Relaxed structures from a DFT study of these cases:
- a 2-atom Mo cluster on bare θ-TaN(0001), ending in Ta
- a single Mo adatom on bare θ-TaN(0001), ending in Ta
- a 3-atom Mo cluster on bare θ-TaN(0001), ending in Ta
- a 4-atom Mo cluster on bare θ-TaN(0001), ending in Ta
- a 5-atom Mo cluster on bare θ-TaN(0001), ending in Ta
- a 6-atom Mo cluster on bare θ-TaN(0001), ending in Ta

They can include metastable forms and reference structures, such as a clean host or a free molecule. Learned potentials proposed many of the starting structures, and made any amorphous part.

A slab (Mo6N36Ta48), relaxed in PBEsol with the first 36 atoms held:
90
Lattice="10.1499 0 0 -5.0749 8.79 0 0 0 27.1" pbc="T T F"
Ta 0 0 2
Ta 5.075 0 2
Ta 2.537 1.465 2
Ta 7.612 1.465 2
Ta 0 2.93 2
Ta 5.075 2.93 2
Ta -2.538 4.395 2
Ta 2.537 4.395 2
Ta 0 5.86 2
Ta 5.075 5.86 2
Ta -2.538 7.325 2
Ta 2.537 7.325 2
N 3.383 0 3.44
N 8.458 0 3.44
N 0.846 1.465 3.44
N 5.921 1.465 3.44
N -1.692 2.93 3.44
N 3.383 2.93 3.44
N 0.846 4.395 3.44
N 5.921 4.395 3.44
N -1.692 5.86 3.44
N 3.383 5.86 3.44
N -4.229 7.325 3.44
N 0.846 7.325 3.44
Ta 0 0 4.88
Ta 5.075 0 4.88
Ta 2.537 1.465 4.88
Ta 7.612 1.465 4.88
Ta 0 2.93 4.88
Ta 5.075 2.93 4.88
Ta -2.538 4.395 4.88
Ta 2.537 4.395 4.88
Ta 0 5.86 4.88
Ta 5.075 5.86 4.88
Ta -2.538 7.325 4.88
Ta 2.537 7.325 4.88
N 3.385 0 6.318
N 0.845 1.468 6.315
N 5.919 1.462 6.315
N -1.691 2.93 6.316
N 3.383 2.928 6.312
N 0.841 4.395 6.316
N 5.922 4.392 6.312
N -1.691 5.862 6.317
N 3.38 5.864 6.315
N -4.226 7.328 6.316
N 0.849 7.326 6.321
N 3.381 8.787 6.318
Ta 2.534 4.393 7.742
Ta 5.075 5.858 7.74
Ta 0 0.005 7.751
Ta 2.538 1.465 7.756
Ta 7.613 1.464 7.75
Ta 0.001 2.932 7.764
Ta 5.078 2.925 7.752
Ta -2.537 4.394 7.754
Ta -0.002 5.862 7.756
Ta -2.535 7.327 7.763
Ta 2.538 7.324 7.776
Ta 0.001 8.789 7.762
N 5.904 1.47 9.15
N 5.936 4.372 9.147
N 3.374 0.013 9.172
N 0.859 1.483 9.158
N -1.692 2.948 9.172
N 3.391 2.909 9.152
N 0.821 4.391 9.168
N -1.714 5.856 9.159
N 3.384 5.855 9.155
N -4.206 7.333 9.158
N 0.879 7.329 9.205
N 3.376 8.779 9.185
Ta 0.024 0.021 10.614
Ta 5.085 -0.001 10.629
Ta 2.53 1.461 10.624
Ta 7.57 1.48 10.587
Ta 5.057 2.938 10.632
Ta -2.538 4.401 10.626
Ta 2.541 4.365 10.573
Ta -0.019 5.871 10.61
Ta 5.13 5.854 10.57
Ta -0.043 2.936 10.667
Ta -2.526 7.349 10.667
Ta 2.608 7.299 10.792
Mo 8.606 0.521 12.711
Mo 3.741 5.094 12.715
Mo 5.47 7.294 12.686
Mo 1.143 5.199 12.775
Mo 0.702 7.516 12.866
Mo 3.043 7.257 13.642

A slab (Mo6N36Ta48, net moment 4.8 μB), relaxed in r2SCAN+rVV10 with the first 36 atoms held:
90
Lattice="10.1499 0 0 -5.0749 8.79 0 0 0 27.1" pbc="T T F"
Ta 0 0 2
Ta 5.075 0 2
Ta 2.537 1.465 2
Ta 7.612 1.465 2
Ta 0 2.93 2
Ta 5.075 2.93 2
Ta -2.538 4.395 2
Ta 2.537 4.395 2
Ta 0 5.86 2
Ta 5.075 5.86 2
Ta -2.538 7.325 2
Ta 2.537 7.325 2
N 3.383 0 3.44
N 8.458 0 3.44
N 0.846 1.465 3.44
N 5.921 1.465 3.44
N -1.692 2.93 3.44
N 3.383 2.93 3.44
N 0.846 4.395 3.44
N 5.921 4.395 3.44
N -1.692 5.86 3.44
N 3.383 5.86 3.44
N -4.229 7.325 3.44
N 0.846 7.325 3.44
Ta 0 0 4.88
Ta 5.075 0 4.88
Ta 2.537 1.465 4.88
Ta 7.612 1.465 4.88
Ta 0 2.93 4.88
Ta 5.075 2.93 4.88
Ta -2.538 4.395 4.88
Ta 2.537 4.395 4.88
Ta 0 5.86 4.88
Ta 5.075 5.86 4.88
Ta -2.538 7.325 4.88
Ta 2.537 7.325 4.88
N 3.383 0 6.322
N 8.461 0 6.331
N 0.843 1.461 6.324
N 5.923 1.465 6.322
N 3.381 2.93 6.317
N 8.459 2.927 6.323
N 0.844 4.392 6.319
N 5.919 4.399 6.32
N -1.694 5.859 6.323
N 3.382 5.864 6.323
N -4.23 7.328 6.329
N 0.849 7.326 6.323
Ta 5.078 0.002 7.761
Ta 2.533 1.467 7.762
Ta 7.615 1.463 7.774
Ta -0.001 2.922 7.77
Ta 5.074 2.936 7.754
Ta 2.535 4.395 7.756
Ta 7.612 4.392 7.762
Ta 0.003 5.857 7.758
Ta 5.072 5.866 7.771
Ta -2.536 7.326 7.769
Ta 2.538 7.325 7.779
Ta 5.075 8.788 7.789
N 3.376 2.952 9.147
N 3.388 0.011 9.173
N 0.832 1.453 9.206
N 5.919 1.472 9.18
N -1.682 2.933 9.179
N 0.856 4.369 9.165
N 5.905 4.413 9.163
N -1.694 5.83 9.182
N 3.371 5.85 9.178
N -4.224 7.328 9.212
N 0.853 7.323 9.183
N 3.388 8.788 9.229
Ta 5.056 0.012 10.644
Ta 2.551 1.483 10.635
Ta 5.048 2.962 10.611
Ta 2.532 4.403 10.632
Ta 0.009 5.802 10.619
Ta 7.602 1.48 10.679
Ta -0.012 2.918 10.66
Ta 7.559 4.358 10.657
Ta 5.054 5.88 10.654
Ta -2.49 7.29 10.679
Ta 2.536 7.317 10.693
Ta -5.052 8.789 10.715
Mo -1.328 5.171 12.741
Mo 2.935 0.18 12.846
Mo 5.439 1.519 12.806
Mo -3.371 6.355 12.84
Mo 7.184 0.077 12.852
Mo -0.297 7.459 12.914

A slab (Mo6N36Ta48), relaxed in RPBE with the first 36 atoms held:
90
Lattice="10.1499 0 0 -5.0749 8.79 0 0 0 27.1" pbc="T T F"
Ta 0 0 2
Ta 5.075 0 2
Ta 2.537 1.465 2
Ta 7.612 1.465 2
Ta 0 2.93 2
Ta 5.075 2.93 2
Ta -2.538 4.395 2
Ta 2.537 4.395 2
Ta 0 5.86 2
Ta 5.075 5.86 2
Ta -2.538 7.325 2
Ta 2.537 7.325 2
N 3.383 0 3.44
N 8.458 0 3.44
N 0.846 1.465 3.44
N 5.921 1.465 3.44
N -1.692 2.93 3.44
N 3.383 2.93 3.44
N 0.846 4.395 3.44
N 5.921 4.395 3.44
N -1.692 5.86 3.44
N 3.383 5.86 3.44
N -4.229 7.325 3.44
N 0.846 7.325 3.44
Ta 0 0 4.88
Ta 5.075 0 4.88
Ta 2.537 1.465 4.88
Ta 7.612 1.465 4.88
Ta 0 2.93 4.88
Ta 5.075 2.93 4.88
Ta -2.538 4.395 4.88
Ta 2.537 4.395 4.88
Ta 0 5.86 4.88
Ta 5.075 5.86 4.88
Ta -2.538 7.325 4.88
Ta 2.537 7.325 4.88
N 3.383 0 6.344
N 0.844 1.461 6.346
N 5.923 1.464 6.345
N 3.382 2.93 6.339
N 8.458 2.927 6.346
N 0.844 4.393 6.341
N 5.919 4.399 6.342
N -1.694 5.859 6.345
N 3.383 5.864 6.345
N 0.848 7.325 6.345
N 8.461 0 6.353
N -4.23 7.328 6.35
Ta 5.077 0.002 7.808
Ta 2.533 1.466 7.804
Ta 7.615 1.463 7.819
Ta -0.001 2.922 7.813
Ta 5.074 2.935 7.799
Ta 2.535 4.396 7.799
Ta 7.612 4.393 7.808
Ta 0.002 5.858 7.802
Ta 5.073 5.865 7.815
Ta -2.536 7.326 7.814
Ta 2.537 7.325 7.822
Ta 5.075 8.788 7.832
N 3.388 0.01 9.242
N 5.919 1.471 9.248
N -1.685 2.932 9.247
N 3.376 2.951 9.212
N 0.855 4.371 9.232
N 5.906 4.41 9.229
N 3.374 5.852 9.245
N 0.852 7.322 9.248
N 0.833 1.454 9.271
N -1.694 5.833 9.25
N -4.222 7.329 9.278
N 3.389 8.787 9.295
Ta 5.059 0.006 10.738
Ta 2.549 1.482 10.715
Ta -0.012 2.919 10.742
Ta 5.051 2.96 10.699
Ta 2.534 4.4 10.712
Ta 7.564 4.362 10.749
Ta 0.01 5.804 10.707
Ta 5.06 5.879 10.742
Ta 7.603 1.477 10.771
Ta -2.494 7.295 10.773
Ta 2.538 7.316 10.776
Ta -5.054 8.789 10.798
Mo 5.465 1.532 12.945
Mo -1.327 5.147 12.889
Mo 7.216 0.072 12.989
Mo 2.947 0.186 12.971
Mo -3.37 6.363 12.984
Mo -0.282 7.449 13.053

A slab (Mo6N36Ta48, net moment 4.5 μB), relaxed in r2SCAN+rVV10 with the first 36 atoms held:
90
Lattice="10.1499 0 0 -5.0749 8.79 0 0 0 27.1" pbc="T T F"
Ta 0 0 2
Ta 5.075 0 2
Ta 2.537 1.465 2
Ta 7.612 1.465 2
Ta 0 2.93 2
Ta 5.075 2.93 2
Ta -2.538 4.395 2
Ta 2.537 4.395 2
Ta 0 5.86 2
Ta 5.075 5.86 2
Ta -2.538 7.325 2
Ta 2.537 7.325 2
N 3.383 0 3.44
N 8.458 0 3.44
N 0.846 1.465 3.44
N 5.921 1.465 3.44
N -1.692 2.93 3.44
N 3.383 2.93 3.44
N 0.846 4.395 3.44
N 5.921 4.395 3.44
N -1.692 5.86 3.44
N 3.383 5.86 3.44
N -4.229 7.325 3.44
N 0.846 7.325 3.44
Ta 0 0 4.88
Ta 5.075 0 4.88
Ta 2.537 1.465 4.88
Ta 7.612 1.465 4.88
Ta 0 2.93 4.88
Ta 5.075 2.93 4.88
Ta -2.538 4.395 4.88
Ta 2.537 4.395 4.88
Ta 0 5.86 4.88
Ta 5.075 5.86 4.88
Ta -2.538 7.325 4.88
Ta 2.537 7.325 4.88
N 3.385 0 6.324
N 0.845 1.468 6.322
N 5.919 1.462 6.32
N -1.691 2.93 6.321
N 3.383 2.928 6.318
N 0.841 4.395 6.322
N 5.922 4.392 6.318
N -1.692 5.861 6.323
N 3.381 5.864 6.321
N -4.226 7.327 6.322
N 0.85 7.326 6.327
N 3.381 8.786 6.325
Ta 0 0.005 7.763
Ta 2.538 1.466 7.768
Ta 7.613 1.464 7.761
Ta 0.001 2.932 7.775
Ta 5.077 2.925 7.762
Ta -2.537 4.394 7.766
Ta 2.534 4.394 7.754
Ta -0.002 5.862 7.768
Ta 5.074 5.858 7.753
Ta -2.536 7.327 7.773
Ta 2.539 7.324 7.79
Ta 0.001 8.789 7.772
N 3.373 0.013 9.189
N 0.857 1.482 9.177
N 5.905 1.47 9.162
N -1.691 2.946 9.19
N 3.39 2.912 9.171
N 0.822 4.392 9.185
N 5.934 4.373 9.166
N -1.714 5.856 9.175
N 3.384 5.854 9.178
N -4.208 7.333 9.177
N 0.875 7.329 9.222
N 3.378 8.781 9.203
Ta 0.028 0.019 10.647
Ta 7.565 1.477 10.609
Ta 2.539 4.367 10.601
Ta -0.02 5.869 10.634
Ta 5.135 5.854 10.601
Ta 5.086 0.004 10.651
Ta 2.532 1.462 10.656
Ta -0.045 2.939 10.693
Ta 5.059 2.935 10.659
Ta -2.537 4.4 10.657
Ta -2.52 7.351 10.686
Ta 2.609 7.302 10.821
Mo 8.602 0.543 12.742
Mo 3.729 5.069 12.746
Mo 5.488 7.279 12.71
Mo 1.118 5.219 12.821
Mo 0.703 7.547 12.91
Mo 3.062 7.263 13.683

A slab (Mo6N36Ta48), relaxed in RPBE with the first 36 atoms held:
90
Lattice="10.1499 0 0 -5.0749 8.79 0 0 0 27.1" pbc="T T F"
Ta 0 0 2
Ta 5.075 0 2
Ta 2.537 1.465 2
Ta 7.612 1.465 2
Ta 0 2.93 2
Ta 5.075 2.93 2
Ta -2.538 4.395 2
Ta 2.537 4.395 2
Ta 0 5.86 2
Ta 5.075 5.86 2
Ta -2.538 7.325 2
Ta 2.537 7.325 2
N 3.383 0 3.44
N 8.458 0 3.44
N 0.846 1.465 3.44
N 5.921 1.465 3.44
N -1.692 2.93 3.44
N 3.383 2.93 3.44
N 0.846 4.395 3.44
N 5.921 4.395 3.44
N -1.692 5.86 3.44
N 3.383 5.86 3.44
N -4.229 7.325 3.44
N 0.846 7.325 3.44
Ta 0 0 4.88
Ta 5.075 0 4.88
Ta 2.537 1.465 4.88
Ta 7.612 1.465 4.88
Ta 0 2.93 4.88
Ta 5.075 2.93 4.88
Ta -2.538 4.395 4.88
Ta 2.537 4.395 4.88
Ta 0 5.86 4.88
Ta 5.075 5.86 4.88
Ta -2.538 7.325 4.88
Ta 2.537 7.325 4.88
N 3.385 0 6.346
N 0.845 1.467 6.343
N 5.92 1.462 6.343
N -1.691 2.93 6.343
N 3.383 2.928 6.34
N 0.842 4.395 6.344
N 5.922 4.393 6.34
N -1.691 5.862 6.345
N 3.381 5.864 6.344
N -4.226 7.327 6.344
N 0.849 7.326 6.349
N 3.381 8.787 6.347
Ta -0.001 0.004 7.808
Ta 2.538 1.465 7.81
Ta 7.613 1.464 7.805
Ta 0.002 2.932 7.818
Ta 5.077 2.926 7.805
Ta -2.537 4.395 7.808
Ta 2.534 4.395 7.799
Ta -0.001 5.862 7.813
Ta 5.074 5.859 7.798
Ta -2.536 7.326 7.817
Ta 2.538 7.324 7.836
Ta 0.002 8.789 7.817
N 0.856 1.48 9.242
N 5.905 1.471 9.231
N 3.389 2.912 9.236
N 5.934 4.375 9.231
N -1.71 5.856 9.242
N 3.384 5.855 9.245
N -4.209 7.332 9.247
N 3.375 0.012 9.255
N -1.692 2.946 9.254
N 0.823 4.39 9.254
N 0.875 7.329 9.292
N 3.377 8.78 9.274
Ta 0.023 0.02 10.733
Ta 5.083 0.003 10.74
Ta 2.53 1.462 10.734
Ta 7.571 1.479 10.697
Ta 5.058 2.938 10.74
Ta -2.537 4.4 10.736
Ta 2.543 4.368 10.689
Ta -0.016 5.869 10.726
Ta 5.127 5.853 10.688
Ta -0.042 2.934 10.776
Ta -2.521 7.348 10.775
Ta 2.6 7.303 10.927
Mo 5.49 7.289 12.846
Mo 8.603 0.548 12.883
Mo 3.743 5.067 12.893
Mo 1.113 5.177 12.947
Mo 0.664 7.517 13.046
Mo 3.039 7.263 13.844
